Relaxed surfaces of NaKTe2B2O10 (Pna21)

Miller indices refer to the conventional cell with roughly a = 12.3 Å, b = 6.1 Å, c = 10.2 Å. A slab's termination, or an adsorbate's site, needn't be the most stable one. Unless it was free, the lattice is the bulk crystal's, which may come from another functional.

A (100) slab (16 B, 8 K, 8 Na, 80 O and 16 Te atoms), relaxed in r2SCAN with the first 48 atoms held:
128
Lattice="10.2016 0 0 0 12.0327 0 0 0 27.8969" pbc="T T F"
O 7.363 4.077 11.714
O 7.363 10.093 11.714
O 1.347 0.005 12.723
O 1.347 6.022 12.723
B 2.471 1.01 12.762
O 8.794 5.836 12.753
B 2.471 7.027 12.762
O 8.794 11.852 12.753
O 3.693 0.18 12.871
B 7.571 5.006 12.862
O 6.448 6.011 12.901
O 3.693 6.197 12.871
B 7.571 11.022 12.862
O 6.448 12.027 12.901
O 2.262 1.94 13.91
O 2.262 7.956 13.91
K 9.521 2.079 13.987
K 9.521 8.096 13.987
O 5.284 2.032 14.146
O 7.649 4.188 14.063
O 5.284 8.049 14.146
O 7.649 10.204 14.063
Te 5.06 0.161 14.178
O 4.761 4.286 14.207
Te 5.06 6.178 14.178
O 4.761 10.302 14.207
Na 2.146 4.515 14.397
Na 2.146 10.532 14.397
B 5.003 3.13 15.092
B 5.003 9.146 15.092
O 3.641 0.158 15.536
O 3.641 6.175 15.536
O 6.27 0.058 15.715
O 0.991 0.331 15.684
O 6.27 6.074 15.715
O 0.991 6.348 15.684
Te 2.423 1.601 15.827
O 8.894 5.927 15.828
Te 2.423 7.617 15.827
O 8.894 11.943 15.828
O 3.793 2.918 15.926
Te 7.524 4.609 15.927
O 3.793 8.935 15.926
Te 7.524 10.625 15.927
O 1.169 3.066 16.039
O 1.169 9.082 16.039
O 6.092 3.34 16.07
O 6.092 9.356 16.07
K 9.519 7.298 7.794
O 5.453 1.038 7.94
Te 5.502 3.051 7.86
O 7.337 4.124 7.92
O 2.129 6.961 7.868
O 5.534 7.05 7.999
O 7.185 9.89 7.953
O 4.643 10.833 7.96
O 4.677 4.836 8.146
Te 5.286 8.977 8.182
Na 2.301 4.671 8.258
Na 2.235 10.508 8.564
O 3.422 2.772 8.82
B 5.104 12.001 8.763
B 5.071 5.961 8.959
O 3.577 8.902 9.207
O 0.972 2.688 9.536
O 0.959 8.688 9.547
O 3.768 0.186 9.608
Te 2.431 7.394 9.629
O 6.062 2.963 9.743
O 8.858 9.021 9.737
Te 2.458 1.532 9.816
O 8.837 2.963 9.757
Te 7.515 4.318 9.811
Te 7.477 10.323 9.826
O 6.108 11.68 9.816
O 1.255 0.002 9.914
O 6.213 5.72 9.884
O 3.978 6.3 9.87
O 8.828 5.728 9.952
O 1.259 5.858 10.022
O 6.05 8.956 9.95
O 8.771 11.756 9.964
B 10.05 2.835 10.539
B 10.102 8.848 10.537
Na 7.194 1.412 11.123
Na 7.247 7.45 11.268
O 9.9 1.675 11.422
Te 10.177 5.805 11.437
O 9.855 7.699 11.406
Te 10.144 11.834 11.415
O 0.137 3.917 11.502
K 4.395 4.085 11.529
O 2.534 7.842 11.528
O 0.2 9.972 11.474
O 2.633 1.938 11.618
K 4.279 9.882 11.678
O 8.738 9.179 16.233
O 8.714 3.144 16.259
B 10.09 0.114 16.671
B 10.107 6.137 16.677
Na 7.35 7.515 17.35
Na 6.988 1.418 17.496
O 9.887 1.273 17.604
Te 10.153 3.177 17.588
O 0.22 5.027 17.577
O 9.844 7.287 17.579
Te 10.166 9.164 17.598
O 0.167 11.047 17.59
O 2.689 1.266 17.69
O 2.581 7.275 17.7
O 7.38 4.916 17.838
O 7.31 10.999 17.821
K 4.306 4.538 18.129
B 7.49 3.757 18.694
B 2.575 8.288 18.693
O 1.396 9.069 18.841
K 3.997 11.046 18.812
B 2.118 1.761 18.892
O 1.359 2.971 18.851
O 8.77 9.334 18.894
O 8.825 3.296 18.968
B 8.017 10.55 18.98
O 6.462 3.091 19.111
O 3.614 8.538 19.433
O 1.783 0.734 19.888
O 2.962 1.597 20.073
O 7.869 11.221 20.08
K 9.355 1.138 20.603

A (100) slab (16 B, 8 K, 8 Na, 80 O and 16 Te atoms), relaxed in r2SCAN with the first 48 atoms held:
128
Lattice="10.2016 0 0 0 12.0327 0 0 0 27.8969" pbc="T T F"
O 7.363 4.077 11.714
O 7.363 10.093 11.714
O 1.347 0.005 12.723
O 1.347 6.022 12.723
B 2.471 1.01 12.762
O 8.794 5.836 12.753
B 2.471 7.027 12.762
O 8.794 11.852 12.753
O 3.693 0.18 12.871
B 7.571 5.006 12.862
O 6.448 6.011 12.901
O 3.693 6.197 12.871
B 7.571 11.022 12.862
O 6.448 12.027 12.901
O 2.262 1.94 13.91
O 2.262 7.956 13.91
K 9.521 2.079 13.987
K 9.521 8.096 13.987
O 5.284 2.032 14.146
O 7.649 4.188 14.063
O 5.284 8.049 14.146
O 7.649 10.204 14.063
Te 5.06 0.161 14.178
O 4.761 4.286 14.207
Te 5.06 6.178 14.178
O 4.761 10.302 14.207
Na 2.146 4.515 14.397
Na 2.146 10.532 14.397
B 5.003 3.13 15.092
B 5.003 9.146 15.092
O 3.641 0.158 15.536
O 3.641 6.175 15.536
O 6.27 0.058 15.715
O 0.991 0.331 15.684
O 6.27 6.074 15.715
O 0.991 6.348 15.684
Te 2.423 1.601 15.827
O 8.894 5.927 15.828
Te 2.423 7.617 15.827
O 8.894 11.943 15.828
O 3.793 2.918 15.926
Te 7.524 4.609 15.927
O 3.793 8.935 15.926
Te 7.524 10.625 15.927
O 1.169 3.066 16.039
O 1.169 9.082 16.039
O 6.092 3.34 16.07
O 6.092 9.356 16.07
K 9.518 7.305 7.791
O 5.447 1.041 7.941
Te 5.506 3.05 7.857
O 7.342 4.126 7.92
O 2.124 6.961 7.867
O 7.198 9.908 7.949
O 5.542 7.043 8.015
O 4.641 10.843 7.978
O 4.682 4.831 8.141
Te 5.287 8.978 8.161
Na 2.308 4.675 8.254
Na 2.244 10.509 8.567
O 3.417 2.771 8.818
B 5.107 12.004 8.77
B 5.072 5.96 8.957
O 3.58 8.896 9.204
O 0.971 2.689 9.542
O 3.777 0.196 9.634
Te 2.433 7.395 9.627
O 0.96 8.688 9.55
O 6.066 2.961 9.742
O 8.858 9.02 9.742
Te 2.459 1.534 9.819
O 8.838 2.963 9.761
Te 7.515 4.317 9.811
Te 7.476 10.324 9.821
O 6.116 11.689 9.82
O 1.258 0.003 9.915
O 6.208 5.712 9.893
O 3.972 6.289 9.866
O 6.051 8.962 9.936
O 8.827 5.729 9.953
O 1.259 5.858 10.023
O 8.775 11.754 9.965
B 10.051 2.834 10.542
B 10.102 8.848 10.539
Na 7.201 1.41 11.111
Na 7.245 7.448 11.25
O 9.901 1.674 11.426
Te 10.177 5.805 11.436
O 9.857 7.699 11.41
Te 10.144 11.833 11.413
O 0.135 3.918 11.507
K 4.394 4.09 11.517
O 2.537 7.842 11.53
O 0.201 9.972 11.477
O 2.631 1.941 11.623
K 4.28 9.893 11.659
O 8.736 9.18 16.234
O 8.712 3.142 16.263
B 10.092 0.113 16.671
B 10.108 6.137 16.675
Na 7.368 7.497 17.357
Na 7.065 1.424 17.494
O 9.887 1.274 17.605
Te 10.155 3.178 17.586
O 0.222 5.028 17.576
O 9.84 7.287 17.578
Te 10.165 9.163 17.6
O 0.165 11.045 17.589
O 2.692 1.251 17.691
O 2.575 7.286 17.701
O 7.385 4.92 17.839
O 7.294 10.99 17.822
K 4.319 4.516 18.133
K 4.279 10.907 18.235
B 7.497 3.762 18.697
B 2.581 8.324 18.673
O 1.372 2.975 18.837
B 2.131 1.766 18.885
O 1.383 9.064 18.851
O 8.765 9.335 18.888
O 8.833 3.301 18.971
B 8.038 10.565 18.977
O 6.472 3.094 19.113
O 3.652 8.617 19.348
O 1.807 0.771 19.915
O 2.971 1.627 20.076
O 7.927 11.267 20.059
K 9.373 1.175 20.65

A (110) slab (16 B, 8 K, 8 Na, 80 O and 16 Te atoms), relaxed in r2SCAN with the first 50 atoms held:
128
Lattice="10.2016 0 0 0 13.6564 0 0 0 26.2331" pbc="T T F"
Te 5.06 2.682 11.162
B 2.471 1.037 11.301
B 7.571 7.955 11.345
O 0.991 11.08 11.384
O 9.862 13.169 11.355
O 3.641 10.871 11.474
O 2.548 13.255 11.507
O 6.27 10.987 11.643
O 6.27 4.108 11.747
O 8.894 4.275 11.664
O 0.184 6.263 11.653
O 7.363 6.515 11.674
O 3.641 3.903 11.758
K 4.42 6.385 11.765
O 8.894 11.024 11.826
O 0.991 3.959 11.979
B 10.104 11.865 12.003
B 10.104 4.93 12.221
Na 2.146 9.117 12.462
O 2.262 1.658 12.641
O 7.649 8.672 12.609
O 4.761 8.845 12.584
K 9.521 1.666 12.8
O 5.284 1.829 12.828
Te 7.524 10.532 13.052
Te 2.423 3.528 13.181
O 0.184 12.231 13.405
K 4.42 12.394 13.433
O 9.862 5.215 13.649
O 2.548 5.388 13.624
O 7.363 12.402 13.592
Na 7.247 4.943 13.771
B 5.003 9.13 14.012
B 5.003 2.195 14.23
O 6.092 10.101 14.254
O 3.793 3.037 14.408
K 9.521 7.676 14.468
O 1.169 9.952 14.486
O 8.742 10.158 14.475
O 1.169 3.073 14.59
O 2.262 7.545 14.56
O 5.284 7.798 14.58
O 3.793 9.786 14.569
O 7.649 0.805 14.726
O 6.092 2.981 14.849
O 8.742 3.19 14.759
O 4.761 0.891 14.878
B 2.471 6.105 14.888
B 7.571 13.023 14.932
Te 10.16 11.378 15.071
Te 2.074 6.399 7.798
K 4.921 1.019 8.077
O 0.374 1.525 8.139
O 0.236 7.343 8.075
O 2.784 8.079 8.216
O 4.018 5.641 8.262
O 7.772 1.155 8.49
Na 5.238 7.731 8.512
O 6.083 12.462 8.59
B 5.063 11.773 8.949
O 8.432 13.56 8.863
B 4.893 4.919 9.037
K 9.25 10.583 9.125
O 1.065 12.582 9.081
O 2.25 10.172 9.214
O 5.166 10.352 9.174
O 3.795 12.387 9.156
O 7.601 3.46 9.302
O 8.848 5.723 9.34
O 4.713 3.619 9.419
O 1.479 5.639 9.432
O 6.027 5.653 9.442
B 2.494 8.8 9.522
Te 0 0.536 9.609
Na 0.582 3.434 9.621
B 7.746 2.047 9.691
Te 10.189 7.003 9.953
O 1.367 8.245 10.346
O 3.71 8.446 10.313
Te 2.359 11.792 10.276
O 6.472 1.642 10.444
O 8.94 1.814 10.43
O 1.396 1.476 10.482
Te 7.544 4.936 10.505
O 8.807 8.201 10.458
O 6.429 8.435 10.479
O 3.778 1.437 10.605
Na 7.156 13.064 10.772
Te 5.039 9.669 10.928
Te 10.14 4.391 15.305
Na 2.055 0.996 15.461
O 8.879 12.623 15.628
Te 2.443 9.124 15.728
O 1.328 5.625 15.754
O 3.706 5.859 15.775
O 3.84 12.246 15.803
O 1.371 12.419 15.789
O 6.497 12.585 15.751
O 8.811 5.614 15.92
O 6.468 5.815 15.887
Te 7.459 2.268 15.957
Te 5.088 7.058 16.28
B 2.645 12.013 16.542
Na 5.683 10.626 16.612
Te 5.101 13.524 16.624
B 7.595 5.261 16.711
O 0.926 8.407 16.791
O 6.58 8.421 16.801
O 9.814 10.442 16.814
O 3.748 8.338 16.893
O 2.5 10.6 16.931
O 7.351 3.888 17.019
O 8.896 1.674 17.077
K 4.15 3.477 17.108
O 0.065 3.708 17.059
O 6.165 1.478 17.153
B 9.994 9.141 17.196
B 10.163 2.287 17.284
O 3.331 0.5 17.371
O 0.983 1.599 17.643
Na 0.138 6.329 17.721
O 2.671 12.905 17.743
O 7.885 5.981 18.018
O 9.119 8.419 17.971
O 5.475 12.535 18.094
O 5.337 6.717 18.158
K 10.021 13.041 18.156
Te 7.175 7.662 18.435

A (100) slab (8 B, 4 K, 4 Na, 40 O and 8 Te atoms), relaxed in r2SCAN with the first 26 atoms held:
64
Lattice="6.0164 0 0 0 10.2016 0 0 0 26.8106" pbc="T T F"
O 5.927 3.793 10.982
Te 1.601 7.524 10.984
O 0.058 1.169 11.095
O 0.331 6.092 11.127
O 0.158 8.742 11.275
B 3.13 10.104 11.719
Na 4.515 7.247 12.414
O 4.286 9.862 12.603
Te 0.161 10.16 12.633
O 2.032 0.184 12.665
O 4.188 2.548 12.748
K 2.079 4.42 12.824
O 1.94 7.363 12.901
O 6.011 1.347 13.91
B 5.006 2.471 13.948
O 0.18 8.794 13.94
B 1.01 7.571 14.049
O 5.836 3.693 14.057
O 0.005 6.448 14.087
O 4.077 2.262 15.096
O 1.829 7.649 15.249
K 3.937 9.521 15.174
O 3.984 5.284 15.332
O 1.73 4.761 15.394
Te 5.855 5.06 15.364
Na 1.501 2.146 15.583
O 2.334 8.542 7.21
O 3.065 1.429 7.603
O 3.26 3.729 7.851
O 3.028 6.449 7.963
B 3.736 2.421 8.113
B 2.186 7.558 8.065
Na 1.08 2.592 8.19
K 4.527 9.517 8.567
O 4.886 2.252 8.94
O 1.247 7.685 9.101
O 1.271 4.758 9.227
Te 3.165 5.043 9.24
O 5.028 5.291 9.231
B 0.115 4.99 10.139
O 3.185 3.621 10.571
O 3.374 0.969 10.735
O 3.053 6.261 10.775
Te 4.625 2.398 10.9
O 2.922 8.886 10.873
B 2.889 5.023 16.255
O 5.945 6.318 16.807
O 2.97 0.975 16.892
O 5.767 3.696 16.872
O 5.743 1.118 17.014
Te 4.337 2.416 16.986
O 0.277 9.071 16.993
O 3.028 3.777 17.085
O 2.729 6.082 17.249
Te 1.437 7.53 17.169
O 2.952 8.686 17.613
B 0.014 10.172 17.901
Na 4.675 7.39 18.404
Te 3.035 0.185 18.632
O 4.91 9.79 18.817
O 1.095 0.352 18.881
O 3.928 2.12 18.871
O 0.995 7.241 18.933
K 1.344 4.511 18.996

A (100) slab (8 B, 4 K, 4 Na, 40 O and 8 Te atoms), relaxed in r2SCAN with the first 26 atoms held:
64
Lattice="6.0164 0 0 0 10.2016 0 0 0 26.8106" pbc="T T F"
O 5.927 3.793 10.982
Te 1.601 7.524 10.984
O 0.058 1.169 11.095
O 0.331 6.092 11.127
O 0.158 8.742 11.275
B 3.13 10.104 11.719
Na 4.515 7.247 12.414
O 4.286 9.862 12.603
Te 0.161 10.16 12.633
O 2.032 0.184 12.665
O 4.188 2.548 12.748
K 2.079 4.42 12.824
O 1.94 7.363 12.901
O 6.011 1.347 13.91
B 5.006 2.471 13.948
O 0.18 8.794 13.94
B 1.01 7.571 14.049
O 5.836 3.693 14.057
O 0.005 6.448 14.087
O 4.077 2.262 15.096
O 1.829 7.649 15.249
K 3.937 9.521 15.174
O 3.984 5.284 15.332
O 1.73 4.761 15.394
Te 5.855 5.06 15.364
Na 1.501 2.146 15.583
O 2.267 8.523 7.186
O 3.114 1.42 7.586
O 3.264 3.727 7.853
O 3.028 6.456 7.968
B 3.76 2.426 8.104
B 2.162 7.545 8.055
Na 1.113 2.541 8.259
K 4.503 9.494 8.548
O 4.899 2.258 8.944
O 1.236 7.68 9.102
O 1.272 4.757 9.226
Te 3.166 5.045 9.24
O 5.029 5.295 9.231
B 0.115 4.99 10.139
O 3.185 3.62 10.569
O 3.373 0.969 10.732
O 3.053 6.262 10.774
Te 4.625 2.398 10.902
O 2.92 8.887 10.869
B 2.889 5.021 16.255
O 5.946 6.318 16.806
O 2.968 0.977 16.898
O 5.769 3.695 16.868
O 5.743 1.113 17.007
Te 4.338 2.415 16.989
O 0.265 9.061 16.992
O 3.028 3.776 17.081
O 2.729 6.082 17.248
Te 1.438 7.531 17.169
O 2.951 8.685 17.611
B 0.01 10.167 17.898
Na 4.678 7.4 18.404
Te 3.031 0.184 18.64
O 4.912 9.804 18.828
O 1.086 0.327 18.885
O 3.938 2.131 18.87
O 0.997 7.237 18.934
K 1.348 4.503 18.997

A (211) slab (24 B, 12 K, 12 Na, 120 O and 24 Te atoms), relaxed in r2SCAN with the first 75 atoms held:
192
Lattice="11.8436 0 0 -5.7311 16.0539 0 0 0 28.5773" pbc="T T F"
B 0.087 10.96 11.947
O 1.561 11.104 11.946
B 2.952 3.01 12.012
O 3.452 12.837 11.966
O 8.45 9.076 12.187
K -3.17 12.335 12.219
O 0.166 4.558 12.264
B 8.372 2.384 12.597
O 8.665 3.846 12.646
O 2.374 6.21 12.646
B 5.507 10.488 12.662
O 6.894 2.164 12.797
O -0.843 14.054 12.813
O 4.857 0.462 12.882
O 8.295 6.457 12.855
O 4.028 10.327 12.912
O 5.989 11.834 12.928
B -1.674 15.275 12.884
Na 3.952 7.949 13.132
O 5.079 14.349 13.063
Na -4.839 15.972 13.136
O -0.565 11.389 13.219
Te 7.306 8.085 13.31
Te 2.748 11.665 13.307
O 2.603 3.446 13.355
O 6.138 9.542 13.612
O 1.528 13.169 13.632
O 9.004 1.605 13.687
B -0.213 4.511 13.689
O 4.559 5.353 13.835
O -0.528 3.087 13.91
O -1.363 5.428 13.897
K 0.28 7.834 13.903
O -4.394 13.689 14.072
O -2.47 15.387 14.122
Te 2.71 5.145 14.234
Te 8.631 5.068 14.169
Te -0.254 12.988 14.296
O 6.753 4.723 14.356
O 6.088 7.108 14.42
Te 5.668 13.065 14.361
O 0.831 5.018 14.605
O 1.991 10.526 14.605
B 5.709 5.711 14.703
O 3.843 12.499 14.701
K 2.751 15.221 14.659
O 8.417 8.512 14.783
O 11.282 0.621 14.897
O -2.079 12.746 14.91
Te 10.171 2.144 15.074
Na 6.817 2.342 15.179
O 2.743 6.85 15.186
Na -1.973 10.366 15.182
O 0.068 14.605 15.271
K 3.145 1.602 15.42
O 8.948 3.645 15.402
Te -3.174 14.26 15.501
O 8.525 6.217 15.698
O 6.178 11.807 15.695
O 3.026 4.166 15.843
B 1.192 10.73 15.828
O 0.257 11.882 15.758
O 5.357 14.393 15.759
O -4.36 15.696 15.828
B 8.874 7.614 15.905
O -1.495 7.758 15.903
O 0.396 9.491 15.924
B 6.008 15.718 15.97
O 5.393 5.73 16.145
O 8.953 1.212 16.221
K 5.617 8.989 16.177
O 5.609 0.5 16.603
O -0.683 2.864 16.604
B 2.451 7.142 16.619
B -0.415 15.092 16.554
O -1.218 11.787 7.615
O 5.867 2.268 7.885
K -0.05 15.49 8.077
O 7.834 1.318 8.818
Na 3.832 3.02 8.779
O 5.308 9.655 8.768
B 6.692 2.114 8.898
O -0.533 9.634 8.925
O 2.004 1.615 9.131
O -2.95 15.122 9.057
Te -1.434 11.351 9.331
O 5.526 6.878 9.394
Na 6.877 11.15 9.406
B -3.217 13.825 9.422
O 2.356 14.736 9.364
Te 5.864 14.938 9.432
O -4.464 13.332 9.513
O 10.298 0.383 9.577
O 0.281 5.063 9.674
K 3.348 11.185 9.794
O -2.115 13.071 9.778
O 7.607 8.636 9.888
O 1.595 8.659 9.874
O 4.44 0.918 10.125
O 2.632 6.496 10.091
O 6.351 2.684 10.156
B 2.697 7.844 10.229
Te 5.695 8.524 10.172
Te 8.522 0.23 10.295
O -2.793 10.473 10.285
Te 2.594 0.477 10.419
K -0.301 2.529 10.449
O -2.059 7.978 10.447
Te -0.24 8.464 10.382
O 5.012 13.803 10.629
O 3.734 8.54 10.727
B -3.189 8.963 10.738
O -0.221 11.749 10.711
O -4.981 15.852 10.78
O 2.572 3.942 10.922
O 6.713 0.079 11.034
Te 1.386 5.393 11.071
O 8.863 1.875 11.288
Na -1.855 5.581 11.328
O 5.808 10.202 11.262
Na 1.142 13.824 11.291
K 6.032 5.024 11.415
O 0.16 7.008 11.461
Te 5.614 1.551 11.565
O -2.631 15.186 11.73
O 3.36 15.242 11.82
O 2.289 1.698 11.885
O 4.435 2.967 11.91
O 6.066 7.583 11.876
O -0.325 9.576 11.853
B 4.227 14.082 11.887
O 5.188 3.094 16.835
O 0.975 7.027 16.831
O 7.955 10.745 16.786
B 7.095 11.966 16.84
O -3.94 13.191 16.85
O -1.905 14.892 16.756
O 3.027 8.488 16.927
O 1.939 11.044 16.993
Na 4.125 12.998 17.018
O 8.237 8.055 17.163
O 11.372 0.072 17.291
Te 4.215 4.77 17.261
Te -0.29 8.35 17.273
Na 0.598 4.757 17.425
B 8.61 1.247 17.639
O 3.042 6.202 17.586
O 4.279 10.762 17.641
O 1.59 1.834 17.743
O -1.505 9.858 17.704
O 0.187 14.259 17.662
O 7.442 2.132 17.836
O 2.553 15.822 17.902
Te 5.63 1.724 18.141
O 6.345 12.074 18.116
B 2.751 2.343 18.218
Te -3.363 9.62 18.234
Te 2.654 9.828 18.229
Te -0.338 1.74 18.274
O 3.732 1.367 18.39
O 2.994 3.69 18.353
O 9.605 1.661 18.578
O -0.988 7.215 18.622
O 0.963 9.058 18.701
O 6.578 9.317 18.735
Na -3.6 15.281 18.686
O 5.298 5.191 18.763
O 2.758 13.493 18.762
Te 1.358 14.876 18.969
O -0.219 3.352 19.172
Te 5.421 10.801 19.209
K -0.567 11.992 19.204
O 6.003 0.354 19.422
B -2.139 7.243 19.435
O -3.118 11.128 19.404
O 2.138 11.271 19.495
B 2.991 12.336 19.456
O 5.559 2.914 19.614
O 0.167 0.662 19.711
B 5.85 4.278 19.711
O -2.863 8.458 19.661
O 4.044 9.392 19.656
Na 7.035 6.804 19.824
O 4.295 12.222 19.926
O 9.277 6.171 20.023
B -4.045 11.996 20.053
K 9.081 3.684 20.304
O -3.809 13.253 20.256
O 0.959 14.101 20.538
O 6.623 4.762 20.64
O 6.605 11.31 20.605
K 5.76 14.41 20.831

A (210) slab (24 B, 12 K, 12 Na, 120 O and 24 Te atoms), relaxed in r2SCAN with the first 92 atoms held:
192
Lattice="10.2016 0 0 0 17.1781 0 0 0 29.8134" pbc="T T F"
B 7.571 15.975 12.074
O 7.649 0.227 12.331
B 5.003 1.702 12.296
O 3.641 10.805 12.408
O 0.991 11.031 12.388
O 4.761 0.261 12.502
O 6.27 10.862 12.605
O 8.794 15.316 12.59
O 3.793 2.446 12.73
Na 7.247 4.456 12.725
O 9.862 4.752 12.695
O 2.548 4.924 12.726
Na 7.247 13.049 12.721
O 1.347 15.165 12.701
Na 2.146 0.236 12.799
O 7.649 8.361 12.794
O 4.761 8.533 12.825
Na 2.146 8.829 12.794
O 8.894 10.839 12.79
O 6.448 15.299 12.818
O 1.169 2.423 12.915
O 3.693 15.147 12.93
O 9.862 13.024 13.018
O 6.092 2.253 13.132
O 8.742 2.48 13.112
B 10.104 11.582 13.223
O 2.548 13.058 13.189
B 2.471 14.488 13.446
Te 7.524 9.987 13.8
Te 5.06 16.093 13.832
Te 7.524 1.263 13.937
Te 10.16 3.448 14.065
B 2.471 5.207 14.15
K 9.521 6.83 14.246
O 2.262 6.677 14.291
B 5.003 8.354 14.27
O 5.284 6.911 14.391
O 0.184 11.489 14.669
K 4.42 11.635 14.747
O 6.27 0.085 14.835
O 8.894 0.269 14.808
O 1.347 4.476 14.841
O 3.693 4.703 14.819
O 6.092 9.2 14.805
O 3.641 17.065 14.781
O 7.363 11.592 14.9
O 2.262 14.656 14.913
O 8.794 4.367 14.994
O 6.448 4.595 14.973
O 3.793 8.802 15.005
O 1.169 8.986 14.979
O 8.742 9.184 15.032
O 0.991 17.049 15.008
K 9.521 14.614 15.067
O 5.284 14.76 15.145
O 0.184 2.16 15.423
B 10.104 0.716 15.543
O 7.363 2.393 15.522
K 4.42 2.24 15.568
B 7.571 3.863 15.663
Te 5.06 5.623 15.748
Te 2.423 7.808 15.876
Te 10.16 10.155 15.982
Te 2.423 16.262 16.014
B 7.571 11.761 16.368
O 7.649 13.191 16.625
B 5.003 14.666 16.59
O 3.641 6.59 16.702
O 0.991 6.817 16.682
O 4.761 13.225 16.796
O 6.27 6.648 16.899
O 8.794 11.102 16.884
Na 7.247 0.241 17.019
O 9.862 0.538 16.988
O 2.548 0.709 17.019
Na 7.247 8.835 17.015
O 1.347 10.95 16.995
O 3.793 15.41 17.024
O 7.649 4.147 17.088
O 4.761 4.319 17.119
Na 2.146 4.615 17.088
O 8.894 6.625 17.084
O 6.448 11.084 17.112
Na 2.146 13.2 17.092
O 3.693 10.933 17.223
O 1.169 15.387 17.208
O 9.862 8.809 17.311
O 6.092 15.217 17.425
O 8.742 15.444 17.406
B 10.104 7.368 17.517
O 2.548 8.844 17.483
B 2.471 10.274 17.74
O 8.682 2.254 7.396
Na 7.846 0.038 7.696
B 7.779 2.94 8.069
O 7.719 4.334 8.082
O 6.341 15.348 8.313
Na 6.822 8.445 8.391
O 0.313 8.715 8.354
O 7.617 12.792 8.375
O 9.061 15.124 8.511
O 10.097 0.019 8.615
O 6.861 2.181 8.786
O 6.141 6.396 8.824
O 8.867 6.69 8.762
K 9.688 11.349 9.232
B 9.9 16.019 9.168
Te 7.47 14.336 9.355
Te 5.172 3.084 9.579
Te 7.547 5.521 9.592
Te 10.122 7.723 9.803
O 2.211 10.792 10.085
O 5.342 11.236 10.201
K 4.488 16.082 10.183
B 2.466 9.458 10.281
K 9.581 1.758 10.446
O 3.776 8.975 10.37
B 5.068 12.581 10.437
O 0.307 15.735 10.396
O 3.69 4.093 10.483
O 6.299 4.308 10.546
O 8.881 4.511 10.515
O 6.003 13.543 10.493
O 7.426 15.826 10.63
O 2.294 1.702 10.688
O 0.96 4.076 10.709
O 1.535 8.526 10.653
O 8.782 8.708 10.657
O 6.43 8.814 10.669
O 3.779 13.003 10.709
O 1.174 13.198 10.675
O 8.742 13.464 10.667
O 5.291 1.738 10.846
O 0.275 6.383 11.067
B 10.107 4.887 11.243
O 7.471 6.658 11.223
K 4.472 6.382 11.298
B 7.589 8.095 11.371
Te 5.09 9.843 11.488
Te 2.369 12.055 11.598
Te 2.418 3.275 11.668
Te 10.13 14.364 11.677
Te 7.519 5.795 18.145
Te 5.03 11.885 18.137
Te 7.47 14.193 18.216
Te 10.191 16.406 18.326
B 2.488 0.976 18.443
K 9.573 2.688 18.515
O 2.37 2.412 18.59
B 5.006 4.184 18.571
O 5.376 2.687 18.747
O 0.19 7.333 18.967
O 1.329 0.256 19.145
O 6.061 4.994 19.104
O 7.395 7.369 19.125
O 3.642 12.784 19.147
O 6.275 13.051 19.139
O 8.88 13.246 19.105
O 3.682 0.363 19.157
O 6.636 0.545 19.161
O 2.325 10.423 19.183
O 3.78 4.559 19.299
O 1.199 4.763 19.268
O 8.791 4.977 19.331
O 0.902 12.706 19.321
O 8.877 0.095 19.443
K 4.48 7.312 19.367
O 5.408 10.514 19.417
B 10.169 13.668 19.376
B 7.567 16.791 19.533
K 9.589 10.167 19.63
O 0.241 15.013 19.613
O 7.312 15.457 19.728
Te 5.021 1.348 20.01
Te 2.447 3.549 20.221
Te 0.071 5.987 20.235
Te 2.369 11.913 20.459
B 4.799 10.23 20.646
K 4.587 14.9 20.581
O 1.04 2.675 20.989
O 1.761 6.889 21.028
O 3.766 2.38 21.052
O 4.996 9.052 21.199
O 3.96 11.125 21.303
Na 1.722 0.625 21.423
O 2.516 13.457 21.438
O 5.414 0.356 21.459
O 1.24 10.901 21.501
O 2.618 4.737 21.731
B 2.679 6.131 21.744
Na 2.745 9.033 22.117
O 3.581 6.817 22.418
